Relaxed structures: La2CoPtGe4

Films of La2CoPtGe4 with (010) faces were cut to different thicknesses. Each has the bulk's composition, and bare surfaces. Indices refer to the conventional cell of the ordered crystal (Amm2). The in-plane lattice was held at the bulk's, and all atoms relaxed.

The (010) surface of La2CoPtGe4 (Amm2), 4.3 Å film, relaxed in r2SCAN:
16
Lattice="17.0584 0 0 0 4.3366 0 0 0 15.1488" pbc="T T F"
Ge 15.05 0 5.825
La 12.76 2.168 5.996
La 7.935 0 6.239
Ge 5.532 2.168 6.254
Pt 15.659 2.168 6.947
Co 5.192 0 7.32
Ge 2.741 0 7.431
Ge 1.229 2.168 7.497
Ge 11.27 0 7.718
Ge 9.758 2.168 7.652
Co 13.721 0 7.829
Pt 7.13 2.168 8.202
La 16.465 0 8.91
Ge 14.061 2.168 8.895
La 4.23 2.168 9.153
Ge 6.521 0 9.323

The (010) surface of La2CoPtGe4 (Amm2), 4.3 Å film, relaxed in PBEsol:
16
Lattice="16.9577 0 0 0 4.307 0 0 0 15.1488" pbc="T T F"
Ge 14.935 0 5.814
La 12.671 2.153 6.032
Ge 5.508 2.153 6.245
La 7.903 0 6.279
Pt 15.564 2.153 6.941
Co 5.171 0 7.309
Ge 2.741 0 7.405
Ge 1.216 2.153 7.466
Ge 11.219 0 7.743
Ge 9.695 2.153 7.683
Co 13.65 0 7.839
Pt 7.085 2.153 8.208
La 16.382 0 8.869
Ge 13.986 2.153 8.904
La 4.192 2.153 9.117
Ge 6.456 0 9.335

The (010) surface of La2CoPtGe4 (Amm2), 6.4 Å film, relaxed in r2SCAN:
24
Lattice="17.0584 0 0 0 4.3366 0 0 0 17.2976" pbc="T T F"
Ge 5.911 2.168 6.264
Ge 2.727 0 6.393
Ge 14.644 0 6.421
Ge 1.287 2.168 6.49
Co 5.014 0 6.586
La 8.26 0 6.598
La 12.393 2.168 6.607
Pt 15.894 2.168 6.614
La 0.1 0 8.649
Ge 5.994 0 8.649
Ge 11.13 0 8.649
Co 13.437 0 8.649
La 3.736 2.168 8.649
Pt 7.329 2.168 8.649
Ge 9.795 2.168 8.649
Ge 14.511 2.168 8.649
Co 5.014 0 10.711
La 8.26 0 10.7
La 12.393 2.168 10.691
Pt 15.894 2.168 10.684
Ge 1.287 2.168 10.807
Ge 2.727 0 10.905
Ge 14.644 0 10.877
Ge 5.911 2.168 11.033

The (010) surface of La2CoPtGe4 (Amm2), 6.4 Å film, relaxed in PBEsol:
24
Lattice="16.9577 0 0 0 4.307 0 0 0 17.2976" pbc="T T F"
Ge 5.919 2.153 6.286
Ge 14.502 0 6.422
Ge 2.737 0 6.501
Co 5.008 0 6.59
La 8.246 0 6.641
La 12.276 2.153 6.636
Pt 15.777 2.153 6.599
Ge 1.264 2.153 6.718
La 0.027 0 8.649
Ge 5.972 0 8.649
Ge 11.065 0 8.649
Co 13.38 0 8.649
La 3.747 2.153 8.649
Pt 7.298 2.153 8.649
Ge 9.764 2.153 8.649
Ge 14.411 2.153 8.649
Ge 1.264 2.153 10.58
Co 5.008 0 10.708
La 8.246 0 10.657
La 12.276 2.153 10.661
Pt 15.777 2.153 10.698
Ge 2.737 0 10.797
Ge 14.502 0 10.876
Ge 5.919 2.153 11.012

The (010) surface of La2CoPtGe4 (Amm2), 8.6 Å film, relaxed in r2SCAN:
32
Lattice="17.0584 0 0 0 4.3366 0 0 0 19.4463" pbc="T T F"
Ge 14.76 0 6.279
Ge 5.72 2.168 6.298
Ge 2.793 0 6.433
La 8.007 0 6.504
Ge 1.366 2.168 6.47
La 12.487 2.168 6.538
Pt 15.986 2.168 6.557
Co 5.054 0 6.828
Ge 9.74 2.168 7.98
Co 13.46 0 8.379
La 0.096 0 8.644
Ge 14.557 2.168 8.586
Ge 11.148 0 8.676
Pt 7.351 2.168 8.727
La 3.685 2.168 8.751
Ge 5.988 0 8.926
Ge 14.517 0 10.52
La 12.214 2.168 10.696
Pt 15.88 2.168 10.719
Ge 2.619 0 10.77
La 8.625 0 10.802
Ge 6.028 2.168 10.86
Co 4.931 0 11.068
Ge 1.211 2.168 11.466
Co 13.583 0 12.618
La 16.536 0 12.942
La 3.958 2.168 12.908
Pt 7.456 2.168 12.889
Ge 11.322 0 13.013
Ge 9.895 2.168 12.977
Ge 14.249 2.168 13.148
Ge 6.231 0 13.168

The (010) surface of La2CoPtGe4 (Amm2), 8.6 Å film, relaxed in PBEsol:
32
Lattice="16.9577 0 0 0 4.307 0 0 0 19.4463" pbc="T T F"
Ge 14.65 0 6.292
Ge 5.716 2.153 6.33
Ge 2.793 0 6.505
La 7.977 0 6.567
Ge 1.358 2.153 6.56
La 12.387 2.153 6.579
Pt 15.883 2.153 6.552
Co 5.051 0 6.853
Ge 9.689 2.153 8.057
Co 13.367 0 8.373
La 0.088 0 8.649
Ge 14.472 2.153 8.581
Ge 11.075 0 8.708
Pt 7.291 2.153 8.722
La 3.674 2.153 8.768
Ge 5.945 0 8.953
Ge 14.424 0 10.494
Ge 2.596 0 10.738
La 12.153 2.153 10.679
Pt 15.77 2.153 10.724
La 8.567 0 10.797
Ge 5.993 2.153 10.865
Co 4.888 0 11.073
Ge 1.21 2.153 11.389
Co 13.53 0 12.593
Ge 11.272 0 12.942
La 16.456 0 12.879
La 3.908 2.153 12.868
Pt 7.405 2.153 12.895
Ge 9.837 2.153 12.886
Ge 14.194 2.153 13.116
Ge 6.171 0 13.154

The (010) surface of La2CoPtGe4 (Amm2), 10.7 Å film, relaxed in r2SCAN:
40
Lattice="17.0584 0 0 0 4.3366 0 0 0 21.5951" pbc="T T F"
Ge 5.808 2.168 6.193
Ge 2.771 0 6.285
Ge 14.687 0 6.359
Ge 1.314 2.168 6.402
La 8.072 0 6.471
Pt 15.918 2.168 6.523
La 12.485 2.168 6.629
Co 5.052 0 6.651
Ge 9.771 2.168 8.116
La 0.055 0 8.587
Co 13.487 0 8.564
La 3.732 2.168 8.605
Ge 6.016 0 8.744
Ge 11.178 0 8.712
Pt 7.363 2.168 8.66
Ge 14.593 2.168 8.66
Ge 2.646 0 10.798
Co 4.928 0 10.798
La 8.542 0 10.798
Ge 14.5 0 10.798
Ge 1.238 2.168 10.798
Ge 5.989 2.168 10.798
La 12.195 2.168 10.798
Pt 15.846 2.168 10.798
Ge 6.016 0 12.851
Ge 11.178 0 12.883
Pt 7.363 2.168 12.936
Ge 14.593 2.168 12.936
La 0.055 0 13.009
Co 13.487 0 13.031
La 3.732 2.168 12.99
Ge 9.771 2.168 13.479
Co 5.052 0 14.944
La 12.485 2.168 14.967
La 8.072 0 15.124
Pt 15.918 2.168 15.072
Ge 14.687 0 15.236
Ge 1.314 2.168 15.193
Ge 2.771 0 15.31
Ge 5.808 2.168 15.402

The (010) surface of La2CoPtGe4 (Amm2), 10.7 Å film, relaxed in PBEsol:
40
Lattice="16.9577 0 0 0 4.307 0 0 0 21.5951" pbc="T T F"
Ge 5.812 2.153 6.253
Ge 2.762 0 6.365
Ge 14.575 0 6.399
La 8.064 0 6.546
Ge 1.3 2.153 6.542
Pt 15.811 2.153 6.539
Co 5.035 0 6.674
La 12.387 2.153 6.68
Ge 9.728 2.153 8.205
La 0.036 0 8.62
Co 13.406 0 8.58
La 3.715 2.153 8.641
Ge 11.108 0 8.749
Pt 7.312 2.153 8.662
Ge 14.503 2.153 8.676
Ge 5.975 0 8.761
Ge 2.62 0 10.798
Co 4.887 0 10.798
La 8.494 0 10.798
Ge 14.404 0 10.798
Ge 1.239 2.153 10.798
Ge 5.956 2.153 10.798
La 12.121 2.153 10.798
Pt 15.762 2.153 10.798
Ge 5.975 0 12.834
Ge 11.108 0 12.846
Pt 7.312 2.153 12.933
Ge 14.503 2.153 12.919
La 0.036 0 12.975
Co 13.406 0 13.015
La 3.715 2.153 12.955
Ge 9.728 2.153 13.39
Co 5.035 0 14.921
La 12.387 2.153 14.915
La 8.064 0 15.049
Ge 1.3 2.153 15.053
Pt 15.811 2.153 15.056
Ge 2.762 0 15.23
Ge 14.575 0 15.196
Ge 5.812 2.153 15.342
